Relaxed structures from a DFT study of interstitial H in amorphous In-Sn oxide (In:Sn = 9:1)

They can include metastable forms and reference structures, such as a clean host or a free molecule. Learned potentials proposed many of the starting structures, and made any amorphous part.

A periodic cell (HIn54O93Sn6, charge +1), relaxed in r2SCAN:
154
Lattice="12.6583 0 0 0 12.6583 0 0 0 12.6583" pbc="T T T"
O 9.728 3.438 0.105
O 6.462 8.912 0.115
O 10.023 9.315 0.127
O 3.741 10.086 0.236
In 7.982 10.426 0.228
O 11.186 6.399 0.327
O 3.161 3.293 0.476
Sn 5.149 3.12 0.683
O 8.948 12.209 0.689
O 3.893 6.393 0.951
In 4.355 12.032 1.019
In 11.11 0.441 1.077
O 5.399 1.185 1.079
In 9.326 7.536 1.091
In 1.883 1.739 1.241
O 7.274 3.113 1.153
In 7.52 0.961 1.256
In 2.226 5.028 1.373
In 11.867 9.55 1.37
In 2.687 8.275 1.521
O 1.329 9.987 1.568
O 0.994 6.785 1.798
O 6.647 6.819 2.022
In 9.345 3.698 2.109
O 11.644 4.074 2.125
O 8.267 9.152 2.133
O 5.948 11.169 2.105
In 6.061 9.044 2.238
O 11.617 11.399 2.17
O 0.218 1.091 2.415
O 9.803 1.586 2.372
O 9.577 5.871 2.412
Sn 11.787 6.114 2.37
O 2.927 0.166 2.535
O 5.025 4.023 2.587
O 11.062 8.066 2.566
O 1.676 3.388 2.71
In 0.963 11.769 2.746
In 4.757 6.171 2.882
O 4.201 8.341 3.018
O 7.005 1.036 3.32
O 2.811 5.793 3.664
In 7.937 6.211 3.7
In 12.423 2.674 3.792
O 8.117 4.087 3.823
In 6.315 2.885 3.875
In 8.691 9.609 4.143
In 6.321 11.838 4.081
In 9.51 0.562 4.186
O 12.309 6.23 4.343
O 6.52 9.527 4.338
In 2.898 3.837 4.421
O 6.007 6.339 4.544
O 8.328 11.601 4.476
In 3.214 0.415 4.618
O 4.286 2.252 4.637
O 0.647 8.795 4.565
O 1.516 11.912 4.692
In 11.307 8.041 4.821
O 11.478 0.933 4.868
O 11.03 3.878 4.934
In 1.697 7.042 4.912
O 8.996 7.582 4.877
O 10.543 9.959 4.945
O 4.63 11.661 5.243
O 8.471 1.75 5.488
O 1.198 3.154 5.453
In 5.092 8.757 5.537
In 9.148 3.686 5.737
In 1.334 10.236 5.807
O 6.335 3.56 5.946
O 3.061 8.545 5.976
O 3.927 5.003 6.099
Sn 5.904 5.5 6.348
In 12.433 4.484 6.455
O 8.094 5.422 6.572
O 3.087 0.978 6.748
O 12.338 11.231 6.72
Sn 11.661 0.589 6.828
In 4.84 2.35 6.768
O 1.137 6.236 6.764
O 6.187 7.485 6.888
In 8.808 7.421 7.041
O 10.91 8.036 7.001
In 10.491 10.266 7.042
O 6.067 0.707 7.16
O 9.878 12.415 7.181
In 8.149 1.02 7.42
O 11.85 2.521 7.372
O 8.539 9.548 7.383
In 4.386 12.024 7.43
O 4.894 9.9 7.474
O 2.474 10.929 7.517
O 9.005 2.978 7.79
In 1.695 2.108 7.896
In 2.861 5.288 7.868
O 11.136 5.339 7.93
O 0.961 8.905 8.1
Sn 2.999 9.02 8.074
O 1.193 4.085 8.234
O 3.756 3.134 8.316
In 12.34 7.122 8.342
H 5.512 9.72 8.281
O 0.369 0.461 8.37
O 5.797 5.23 8.43
O 3.721 7.192 8.492
In 7.793 4.49 8.59
In 0.612 10.998 8.692
In 10.753 3.393 9.01
O 8.129 6.847 9.002
In 6.011 7.322 9.015
In 7.88 10.519 9.028
O 11.246 10.485 9.144
O 7.831 12.591 9.261
O 6.232 9.41 9.476
O 4.47 12.445 9.508
O 6.82 2.962 9.741
O 10.618 1.467 9.972
In 4.896 3.769 10.034
O 0.992 6.564 9.965
O 3.226 9.382 10.111
O 1.586 2.072 10.16
O 9.128 4.496 10.205
O 3.245 5.05 10.158
O 11.037 7.807 10.296
In 1.284 4.264 10.382
In 6.177 0.657 10.506
O 1.323 11.755 10.528
In 12.498 0.806 10.635
O 11.894 4.101 10.551
In 9.506 6.486 10.586
In 3.077 7.118 10.619
In 3.057 0.713 10.715
O 8.896 10.581 10.822
In 9.335 0.157 10.943
O 5.157 7.355 10.945
Sn 10.845 9.882 10.988
O 4.697 2.034 11.244
In 5.134 9.738 11.282
O 7.797 1.34 11.726
In 7.938 3.459 11.676
O 11.191 11.972 11.688
In 0.128 7.066 11.837
O 6.136 11.556 11.819
O 12.55 9.377 11.95
In 1.881 10.232 11.886
O 5.899 4.522 11.982
O 8.247 6.613 12.207
O 2.041 7.985 12.184
O 0.919 4.943 12.386
O 2.621 0.13 12.636
O 12.48 1.752 12.579
In 11.735 3.798 12.588
In 6.156 6.613 12.611

A periodic cell (HIn54O93Sn6, charge +1), relaxed in HSE06:
154
Lattice="12.6583 0 0 0 12.6583 0 0 0 12.6583" pbc="T T T"
O 2.587 0.204 0.02
O 9.713 3.519 0.108
O 6.44 8.916 0.113
O 10.042 9.335 0.127
O 3.744 10.204 0.144
In 7.998 10.419 0.182
O 11.216 6.435 0.346
O 3.178 3.271 0.47
Sn 5.16 3.106 0.673
O 8.934 12.201 0.722
O 5.402 1.146 0.983
O 3.848 6.367 0.967
In 11.086 0.433 1.085
O 7.27 3.076 1.12
In 9.355 7.557 1.083
In 4.263 12.06 1.1
In 7.504 0.946 1.243
In 1.867 1.773 1.274
In 2.227 5.01 1.331
In 11.886 9.561 1.364
In 2.633 8.225 1.542
O 1.345 9.977 1.587
O 1.007 6.752 1.821
O 6.618 6.818 2.009
In 9.347 3.703 2.108
O 11.632 4.094 2.126
O 8.25 9.148 2.116
O 5.857 11.165 2.119
O 11.653 11.409 2.15
In 6.045 9.052 2.221
O 0.223 1.111 2.442
O 9.819 1.598 2.389
O 9.569 5.894 2.398
Sn 11.787 6.127 2.367
O 2.909 0.203 2.58
O 5.038 4.014 2.559
O 11.079 8.087 2.56
O 1.68 3.43 2.686
In 0.968 11.785 2.753
In 4.742 6.171 2.872
O 4.189 8.34 2.953
O 6.928 1.059 3.291
O 2.834 5.816 3.735
In 7.926 6.213 3.67
In 12.396 2.689 3.795
O 8.12 4.088 3.804
In 6.297 2.908 3.866
In 8.675 9.611 4.116
In 6.316 11.851 4.053
In 9.537 0.564 4.197
O 12.281 6.253 4.33
O 6.5 9.533 4.331
In 2.869 3.851 4.423
O 8.329 11.612 4.359
O 6.012 6.274 4.519
O 0.629 8.779 4.633
In 3.217 0.414 4.659
O 4.245 2.273 4.651
O 1.559 11.862 4.681
In 11.286 8.046 4.822
O 11.483 0.927 4.891
In 1.671 7.033 4.938
O 8.959 7.589 4.862
O 11.012 3.871 4.957
O 10.499 9.942 4.972
O 4.674 11.717 5.276
O 1.156 3.18 5.398
O 8.476 1.732 5.486
In 5.099 8.803 5.575
In 9.125 3.676 5.729
In 1.323 10.233 5.834
O 6.341 3.555 5.922
O 3.076 8.559 5.984
O 3.947 4.944 6.136
Sn 5.91 5.491 6.334
In 12.429 4.437 6.483
O 8.094 5.423 6.573
O 12.333 11.24 6.731
Sn 11.657 0.595 6.848
O 3.095 0.978 6.773
In 4.839 2.375 6.76
O 1.142 6.205 6.774
O 6.163 7.477 6.867
In 8.79 7.439 7.02
O 10.895 8.019 7.001
In 10.494 10.264 7.061
O 6.056 0.752 7.229
O 9.881 12.418 7.18
In 8.148 1.021 7.418
O 11.81 2.513 7.382
O 8.553 9.553 7.425
O 4.888 9.921 7.491
O 2.478 10.926 7.531
In 4.395 12.046 7.47
O 8.985 2.982 7.787
In 2.87 5.273 7.871
In 1.755 2.07 7.981
O 11.184 5.323 7.958
O 0.966 8.905 8.091
Sn 2.994 9.015 8.072
O 1.229 4.038 8.227
O 3.787 3.105 8.345
In 12.352 7.113 8.319
H 5.501 9.72 8.292
O 0.381 0.471 8.366
O 5.808 5.23 8.407
O 3.709 7.187 8.486
In 7.805 4.511 8.589
In 0.626 11.014 8.696
In 10.74 3.38 9.015
O 8.114 6.857 8.976
In 5.993 7.308 8.998
In 7.855 10.508 9.059
O 11.289 10.467 9.148
O 7.839 12.578 9.244
O 6.219 9.382 9.461
O 4.466 12.426 9.557
O 6.847 3.028 9.776
O 10.635 1.44 9.955
In 4.912 3.778 10.042
O 0.985 6.557 9.963
O 3.241 5.044 10.147
O 3.227 9.353 10.099
O 1.602 2.051 10.197
O 9.147 4.528 10.196
O 11.033 7.81 10.314
In 1.28 4.265 10.371
In 6.201 0.63 10.519
O 1.324 11.752 10.542
O 11.921 3.998 10.555
In 9.476 6.522 10.558
In 3.086 7.109 10.613
In 12.501 0.809 10.665
In 3.083 0.724 10.772
O 8.943 10.565 10.794
In 9.348 0.14 10.906
O 5.162 7.327 10.936
Sn 10.87 9.882 10.986
O 4.735 2.032 11.216
In 5.151 9.755 11.272
O 7.838 1.329 11.7
In 7.947 3.449 11.662
O 6.32 11.479 11.7
O 11.181 11.967 11.686
In 0.125 7.068 11.818
In 1.891 10.193 11.844
O 5.899 4.529 12.003
O 12.563 9.372 11.955
O 8.261 6.682 12.194
O 2.05 7.974 12.182
O 0.903 4.935 12.37
O 12.423 1.74 12.602
In 11.728 3.789 12.591
In 6.181 6.623 12.6

A periodic cell (HIn54O93Sn6, charge -1), relaxed in r2SCAN:
154
Lattice="12.6583 0 0 0 12.6583 0 0 0 12.6583" pbc="T T T"
O 2.445 0.147 0.09
O 9.688 3.546 0.11
O 6.38 8.935 0.122
O 10.02 9.304 0.084
In 8.017 10.395 0.11
O 11.184 6.397 0.319
O 3.689 10.015 0.403
O 3.124 3.303 0.462
Sn 5.111 3.066 0.65
O 8.944 12.192 0.707
In 11.067 0.42 1.048
O 5.314 1.101 1.037
O 3.867 6.402 0.957
In 9.318 7.532 1.076
In 7.425 0.864 1.213
In 1.787 1.788 1.235
O 7.226 3.022 1.152
In 4.154 12.018 1.179
In 2.217 5.044 1.365
In 11.846 9.569 1.369
In 2.676 8.295 1.541
O 1.275 10.005 1.629
O 0.974 6.792 1.785
O 6.646 6.827 2.002
In 9.334 3.664 2.12
O 11.636 4.085 2.114
O 8.256 9.168 2.076
O 5.853 11.202 2.134
In 6.037 9.078 2.233
O 11.534 11.4 2.215
O 0.159 1.092 2.41
O 9.85 1.599 2.373
O 9.572 5.866 2.395
Sn 11.774 6.123 2.367
O 2.84 0.212 2.629
O 4.981 3.996 2.556
O 11.033 8.079 2.557
O 1.648 3.404 2.692
In 0.876 11.789 2.816
In 4.75 6.176 2.87
O 4.203 8.327 3.039
O 6.953 1.045 3.293
O 2.795 5.772 3.645
In 7.941 6.197 3.679
In 12.413 2.692 3.776
In 6.299 2.906 3.844
O 8.127 4.066 3.809
In 8.718 9.615 4.076
In 6.337 11.872 4.107
In 9.618 0.523 4.153
O 12.299 6.236 4.327
O 6.561 9.525 4.32
In 2.912 3.809 4.405
O 8.363 11.612 4.373
O 6.036 6.153 4.483
O 4.291 2.221 4.643
O 0.63 8.758 4.59
In 3.21 0.364 4.674
O 1.514 11.846 4.739
O 11.57 0.892 4.846
O 8.991 7.59 4.842
In 11.294 8.028 4.841
O 11.04 3.898 4.915
In 1.708 7.015 4.928
O 10.532 9.95 4.971
O 4.603 11.501 5.185
O 8.584 1.738 5.427
O 1.194 3.13 5.402
In 5.088 8.965 5.603
In 9.17 3.685 5.739
O 6.349 3.531 5.944
In 1.356 10.163 5.857
O 3.048 8.549 5.964
O 3.908 5.028 6.064
Sn 5.89 5.483 6.332
In 12.457 4.386 6.496
O 8.106 5.421 6.54
O 3.19 0.907 6.747
O 12.36 11.215 6.737
O 6.19 0.55 6.822
Sn 11.725 0.584 6.813
In 4.942 2.235 6.768
O 1.134 6.172 6.769
O 6.211 7.48 6.806
In 8.714 7.471 6.995
O 10.876 8.02 7.012
In 10.485 10.264 7.079
O 9.936 12.401 7.134
In 8.209 0.974 7.328
O 11.664 2.512 7.31
O 8.519 9.583 7.42
In 4.509 11.905 7.398
O 4.943 9.839 7.542
O 2.51 10.948 7.554
O 8.931 2.973 7.787
In 2.864 5.251 7.851
In 1.941 2.004 8.042
O 11.187 5.299 7.96
O 1.013 8.893 8.054
Sn 3.088 9.041 8.086
O 1.238 3.947 8.22
O 0.44 0.508 8.34
O 3.854 3.136 8.264
In 12.355 7.114 8.315
O 5.787 5.255 8.404
O 3.701 7.164 8.471
In 7.778 4.529 8.577
In 0.663 11.005 8.684
In 10.704 3.355 9.003
O 8.101 6.832 8.951
In 5.952 7.414 8.954
In 7.691 10.521 9.039
O 11.329 10.471 9.13
O 4.587 0.231 9.246
O 7.835 12.608 9.175
O 6.811 2.984 9.742
O 6.349 9.267 9.792
O 10.654 1.4 9.921
In 4.901 3.794 10.047
O 0.974 6.524 9.956
O 3.214 5.011 10.123
O 3.206 9.333 10.142
O 1.717 1.996 10.241
O 9.131 4.514 10.195
O 11.048 7.802 10.287
In 1.286 4.213 10.38
In 6.246 0.742 10.47
O 11.927 3.926 10.538
In 9.459 6.534 10.533
O 1.31 11.742 10.537
In 3.069 7.099 10.61
In 12.542 0.82 10.659
O 8.978 10.591 10.711
In 3.17 0.572 10.825
In 9.345 0.118 10.878
O 5.125 7.167 10.893
Sn 10.879 9.878 10.956
O 4.736 2.072 11.308
In 5.099 9.906 11.337
H 4.016 11.576 11.256
O 7.874 1.367 11.697
In 7.915 3.488 11.688
O 6.476 11.546 11.661
O 11.206 11.973 11.702
In 0.128 7.067 11.833
In 1.908 10.22 11.883
O 5.913 4.517 12.008
O 12.559 9.38 11.96
O 8.235 6.659 12.177
O 2.029 7.968 12.187
O 0.9 4.943 12.369
O 12.426 1.78 12.585
In 11.704 3.831 12.586
In 6.135 6.652 12.588

A periodic cell (HIn54O93Sn6, charge -1), relaxed in HSE06:
154
Lattice="12.6583 0 0 0 12.6583 0 0 0 12.6583" pbc="T T T"
O 2.335 0.187 0.118
O 9.678 3.603 0.103
O 6.395 8.929 0.115
O 10.035 9.326 0.097
In 8.04 10.388 0.111
O 11.21 6.431 0.342
O 3.66 9.981 0.335
O 3.148 3.284 0.466
Sn 5.134 3.07 0.638
O 8.919 12.181 0.762
O 5.33 1.103 0.994
O 3.831 6.377 0.96
In 11.043 0.413 1.056
O 7.246 3.007 1.108
In 9.353 7.545 1.072
In 4.136 12.028 1.084
In 7.428 0.879 1.208
In 1.823 1.81 1.303
In 2.213 5.033 1.32
In 11.869 9.571 1.367
In 2.671 8.269 1.503
O 1.289 9.97 1.641
O 1.001 6.762 1.809
O 6.621 6.814 1.987
In 9.341 3.682 2.108
O 11.626 4.103 2.113
O 8.247 9.143 2.082
O 5.803 11.18 2.08
In 6.026 9.066 2.21
O 11.603 11.416 2.169
O 0.194 1.119 2.447
O 9.865 1.616 2.39
O 9.569 5.889 2.39
Sn 11.79 6.136 2.364
O 5.021 4.005 2.519
O 2.892 0.214 2.613
O 11.057 8.093 2.556
O 1.66 3.457 2.68
In 0.936 11.802 2.759
In 4.735 6.177 2.858
O 4.2 8.319 2.969
O 6.911 1.067 3.275
O 2.826 5.804 3.728
In 7.929 6.199 3.653
In 12.377 2.697 3.782
In 6.284 2.925 3.83
O 8.128 4.069 3.786
In 6.322 11.861 4.011
In 8.686 9.611 4.074
In 9.596 0.538 4.164
O 12.279 6.261 4.319
O 6.526 9.535 4.304
O 8.346 11.618 4.28
In 2.87 3.84 4.421
O 6.032 6.138 4.47
O 4.248 2.263 4.633
In 3.226 0.377 4.665
O 0.609 8.757 4.667
O 1.556 11.829 4.686
O 8.953 7.589 4.842
In 11.276 8.036 4.839
O 11.532 0.897 4.873
O 11.018 3.89 4.939
In 1.693 7.033 4.948
O 10.479 9.932 4.996
O 4.661 11.598 5.199
O 8.559 1.726 5.444
O 1.147 3.162 5.362
In 5.106 8.978 5.638
In 9.14 3.676 5.726
O 6.349 3.543 5.906
In 1.362 10.198 5.851
O 3.065 8.573 5.969
O 3.933 4.961 6.12
Sn 5.901 5.485 6.319
In 12.45 4.364 6.509
O 8.102 5.419 6.545
O 3.182 0.928 6.745
In 4.91 2.299 6.737
O 12.351 11.22 6.733
Sn 11.704 0.584 6.83
O 1.147 6.158 6.772
O 6.185 7.474 6.805
O 6.149 0.65 6.975
In 8.724 7.471 6.993
O 10.879 8.007 7.012
In 10.482 10.263 7.094
O 9.924 12.403 7.153
O 11.664 2.503 7.326
In 8.193 0.985 7.351
In 4.503 11.953 7.415
O 8.534 9.569 7.464
O 4.93 9.888 7.529
O 2.498 10.956 7.54
O 8.931 2.978 7.782
In 2.867 5.251 7.863
O 11.228 5.293 7.974
In 1.956 1.975 8.09
O 1.042 8.893 8.103
Sn 3.101 9.069 8.087
O 1.269 3.919 8.207
O 0.437 0.502 8.335
O 3.869 3.087 8.311
In 12.381 7.109 8.287
O 5.798 5.248 8.384
O 3.689 7.186 8.485
In 7.786 4.531 8.576
In 0.665 11.014 8.679
O 8.1 6.827 8.936
In 10.705 3.349 9.003
In 5.947 7.38 8.953
O 11.35 10.446 9.132
In 7.681 10.494 9.077
O 7.826 12.579 9.172
O 4.531 0.068 9.357
O 6.833 3.021 9.764
O 6.317 9.233 9.759
O 10.663 1.384 9.903
O 0.965 6.501 9.938
In 4.914 3.792 10.051
O 3.211 5.003 10.107
O 3.253 9.373 10.149
O 9.143 4.527 10.182
O 1.694 1.983 10.262
O 11.039 7.797 10.315
In 1.272 4.215 10.359
In 6.222 0.677 10.486
O 11.934 3.874 10.54
In 9.445 6.542 10.517
O 1.327 11.725 10.537
In 3.08 7.085 10.599
In 12.531 0.809 10.69
O 9.002 10.568 10.703
In 9.347 0.1 10.82
In 3.153 0.6 10.895
O 5.129 7.131 10.897
Sn 10.89 9.877 10.959
O 4.755 2.071 11.284
In 5.12 9.881 11.337
O 6.547 11.461 11.565
H 4.214 11.817 11.624
O 7.882 1.324 11.667
In 7.927 3.449 11.661
O 11.178 11.961 11.683
In 0.106 7.052 11.792
In 1.898 10.165 11.835
O 5.923 4.516 12.01
O 12.56 9.375 11.962
O 2.006 7.927 12.146
O 8.259 6.71 12.169
O 0.881 4.921 12.351
O 12.334 1.752 12.602
In 11.7 3.802 12.585
In 6.174 6.643 12.575

A periodic cell (HIn54O93Sn6, charge +1), relaxed in r2SCAN:
154
Lattice="12.6583 0 0 0 12.6583 0 0 0 12.6583" pbc="T T T"
In 6.133 6.604 0.006
O 9.752 3.392 0.125
O 6.474 8.907 0.13
O 9.99 9.31 0.098
O 3.727 10.077 0.247
In 7.988 10.436 0.182
O 11.174 6.38 0.294
O 3.165 3.308 0.497
Sn 5.15 3.127 0.711
O 8.951 12.203 0.698
In 4.351 12.041 1.033
In 11.113 0.432 1.059
O 5.412 1.191 1.081
O 3.889 6.454 1.056
In 9.302 7.55 1.111
In 7.538 0.967 1.249
In 1.882 1.737 1.241
O 7.286 3.122 1.161
In 2.229 5.038 1.395
In 11.842 9.557 1.364
In 2.666 8.286 1.508
O 1.313 9.988 1.551
O 0.992 6.782 1.831
In 9.371 3.675 2.129
O 11.658 4.07 2.12
O 6.622 6.85 2.079
O 5.945 11.191 2.104
In 6.119 9.062 2.235
O 8.296 9.171 2.162
O 11.599 11.398 2.184
Sn 11.768 6.109 2.346
O 0.224 1.076 2.421
O 9.845 1.571 2.389
O 9.57 5.858 2.405
O 2.905 0.184 2.546
O 11.032 8.056 2.529
O 5.025 4.049 2.608
O 1.682 3.387 2.728
In 0.947 11.749 2.765
In 4.753 6.21 2.978
O 4.171 8.475 3.058
O 7.028 1.097 3.308
O 2.807 5.789 3.689
In 7.958 6.195 3.726
In 12.448 2.66 3.795
O 8.152 4.073 3.846
In 6.321 2.925 3.887
In 6.384 11.924 4.041
In 9.618 0.528 4.196
In 8.637 9.609 4.209
O 12.238 6.207 4.327
O 6.486 9.546 4.331
In 2.921 3.823 4.436
O 0.534 8.78 4.479
O 8.356 11.625 4.471
In 3.152 0.424 4.633
O 4.299 2.226 4.64
O 6.057 6.24 4.587
O 1.599 11.732 4.679
In 11.229 8.027 4.803
O 11.571 0.884 4.892
O 11.055 3.833 4.943
In 1.583 7.019 4.852
O 8.994 7.571 4.907
In 4.551 9.443 5.04
O 10.5 9.959 4.993
O 4.597 11.601 5.065
O 8.56 1.719 5.484
O 1.239 3.088 5.472
In 9.172 3.667 5.766
O 2.871 8.552 5.873
In 1.211 10.118 5.856
O 6.366 3.511 5.982
O 3.961 4.978 6.105
Sn 5.927 5.462 6.381
In 12.45 4.422 6.48
O 8.104 5.407 6.603
O 1.129 6.188 6.731
O 3.161 0.893 6.751
In 4.889 2.257 6.767
O 12.338 11.226 6.757
Sn 11.687 0.582 6.866
H 6.028 8.379 6.853
O 6.112 0.562 6.979
O 6.447 7.502 7.015
O 10.923 8.028 7.011
In 8.834 7.406 7.104
In 10.491 10.261 7.099
O 4.92 9.765 7.182
O 9.907 12.404 7.217
In 8.171 0.984 7.39
O 11.812 2.509 7.386
O 8.562 9.534 7.449
In 4.473 11.886 7.434
O 2.522 10.925 7.513
O 8.985 2.959 7.813
In 2.866 5.286 7.843
In 1.795 2.068 7.911
O 11.151 5.317 7.931
O 1.033 8.891 8.024
Sn 3.136 9.023 7.99
O 1.233 4.037 8.225
O 3.812 3.076 8.307
In 12.369 7.115 8.305
O 0.434 0.458 8.366
O 5.818 5.258 8.432
O 3.776 7.173 8.436
In 7.821 4.5 8.631
In 0.696 10.973 8.7
In 10.752 3.38 9.024
In 7.737 10.52 9.014
O 8.173 6.787 9.074
In 6.059 7.324 9.135
O 11.334 10.465 9.157
O 7.793 12.603 9.239
O 4.517 12.461 9.479
O 6.242 9.343 9.612
O 6.822 2.996 9.777
O 0.995 6.552 9.934
O 10.651 1.44 9.952
In 4.893 3.768 10.046
O 3.247 5.052 10.114
O 3.224 9.362 10.074
O 1.624 2.059 10.173
O 9.166 4.466 10.249
O 11.048 7.794 10.304
In 1.304 4.248 10.379
In 6.188 0.661 10.543
O 1.356 11.753 10.54
In 12.527 0.797 10.637
O 11.921 4.075 10.555
In 3.05 7.144 10.55
In 3.087 0.685 10.712
In 9.542 6.455 10.664
O 8.904 10.613 10.765
In 9.348 0.146 10.9
O 5.105 7.305 11.009
Sn 10.837 9.873 10.97
O 4.698 2.031 11.252
In 5.114 9.728 11.305
O 7.829 1.337 11.722
In 7.948 3.463 11.706
O 11.201 11.975 11.695
In 0.118 7.062 11.807
O 6.133 11.558 11.838
In 1.868 10.213 11.889
O 5.878 4.526 12.015
O 12.533 9.373 11.957
O 2.031 7.967 12.167
O 8.229 6.575 12.253
O 0.937 4.954 12.385
O 2.643 0.135 12.64
O 12.514 1.745 12.582
In 11.754 3.788 12.591

A periodic cell (HIn54O93Sn6, charge +1), relaxed in HSE06:
154
Lattice="12.6583 0 0 0 12.6583 0 0 0 12.6583" pbc="T T T"
O 2.618 0.208 0.02
O 9.741 3.473 0.129
O 6.457 8.908 0.13
O 10.014 9.335 0.106
O 3.727 10.177 0.167
In 8.008 10.434 0.158
O 11.208 6.413 0.322
O 3.183 3.297 0.488
Sn 5.162 3.118 0.704
O 8.938 12.197 0.756
O 5.407 1.16 1.001
In 11.09 0.425 1.069
O 7.282 3.085 1.12
O 3.843 6.45 1.085
In 9.341 7.568 1.104
In 4.262 12.066 1.11
In 7.513 0.953 1.228
In 1.865 1.773 1.267
In 2.23 5.03 1.355
In 11.87 9.563 1.366
In 2.622 8.251 1.538
O 1.334 9.975 1.582
O 1.006 6.756 1.86
In 9.375 3.687 2.129
O 11.65 4.092 2.121
O 6.586 6.848 2.072
O 8.281 9.155 2.145
O 5.87 11.183 2.097
In 6.105 9.065 2.22
O 11.639 11.406 2.162
O 0.233 1.096 2.448
O 9.878 1.596 2.409
O 9.562 5.881 2.398
Sn 11.773 6.123 2.35
O 11.051 8.075 2.529
O 2.888 0.212 2.585
O 5.043 4.041 2.585
O 1.686 3.429 2.697
In 0.953 11.766 2.774
In 4.738 6.207 2.977
O 4.163 8.493 3.041
O 6.961 1.112 3.278
In 7.945 6.199 3.701
In 12.417 2.674 3.793
O 8.149 4.076 3.827
O 2.827 5.81 3.763
In 6.307 2.939 3.88
In 6.386 11.922 3.997
In 9.629 0.54 4.2
In 8.628 9.612 4.175
O 12.216 6.226 4.32
O 6.476 9.559 4.311
In 2.889 3.834 4.433
O 8.364 11.635 4.358
O 0.508 8.763 4.546
O 6.054 6.197 4.575
In 3.157 0.416 4.666
O 4.257 2.242 4.651
O 1.631 11.697 4.671
In 11.205 8.024 4.814
O 11.563 0.881 4.912
In 1.562 7.017 4.877
O 8.96 7.576 4.893
O 11.034 3.831 4.96
In 4.541 9.477 5.028
O 10.457 9.938 5.023
O 4.626 11.624 5.061
O 1.191 3.119 5.409
O 8.552 1.705 5.483
In 9.151 3.656 5.759
O 2.874 8.577 5.866
In 1.204 10.121 5.875
O 6.366 3.502 5.957
O 3.978 4.922 6.144
Sn 5.933 5.445 6.372
In 12.449 4.378 6.501
O 8.102 5.406 6.602
O 1.133 6.163 6.742
O 3.173 0.886 6.769
In 4.889 2.269 6.755
H 6.006 8.369 6.838
O 12.332 11.232 6.768
Sn 11.683 0.587 6.879
O 6.097 0.586 7.042
O 6.426 7.499 6.999
O 10.902 8.007 7.019
In 8.801 7.43 7.081
In 10.492 10.258 7.117
O 4.901 9.783 7.176
O 9.91 12.406 7.219
In 8.17 0.98 7.389
O 11.761 2.504 7.385
O 8.575 9.54 7.493
O 2.521 10.928 7.533
In 4.477 11.892 7.473
O 8.961 2.962 7.812
In 2.868 5.282 7.841
In 1.864 2.025 7.996
O 11.208 5.298 7.961
O 1.037 8.894 8.014
Sn 3.131 9.025 7.978
O 1.276 3.985 8.209
O 3.855 3.023 8.344
In 12.384 7.105 8.277
O 0.444 0.473 8.356
O 5.827 5.258 8.412
O 3.761 7.176 8.427
In 7.835 4.523 8.631
In 0.703 10.993 8.701
In 10.741 3.369 9.026
O 8.154 6.799 9.05
In 6.035 7.317 9.116
In 7.73 10.502 9.054
O 11.366 10.449 9.167
O 7.798 12.585 9.226
O 4.513 12.424 9.534
O 6.224 9.323 9.597
O 6.853 3.07 9.819
O 10.671 1.413 9.931
O 0.986 6.547 9.931
In 4.908 3.775 10.056
O 3.244 5.046 10.092
O 3.219 9.334 10.063
O 1.643 2.038 10.207
O 9.192 4.5 10.237
O 11.042 7.8 10.338
In 1.302 4.248 10.362
In 3.057 7.137 10.543
In 6.211 0.625 10.559
O 11.955 3.954 10.557
In 9.508 6.495 10.634
O 1.355 11.752 10.553
In 12.532 0.807 10.668
In 3.114 0.692 10.764
O 8.947 10.6 10.751
In 9.364 0.129 10.853
O 5.109 7.276 10.999
Sn 10.863 9.876 10.979
O 4.741 2.023 11.223
In 5.136 9.748 11.3
O 7.874 1.321 11.693
In 7.964 3.45 11.69
O 6.304 11.49 11.742
O 11.187 11.978 11.697
In 0.116 7.064 11.792
In 1.885 10.167 11.835
O 5.869 4.539 12.039
O 12.551 9.373 11.967
O 8.246 6.639 12.244
O 2.039 7.954 12.168
O 0.926 4.951 12.365
O 12.467 1.737 12.609
In 11.751 3.784 12.595
In 6.16 6.616 12.652
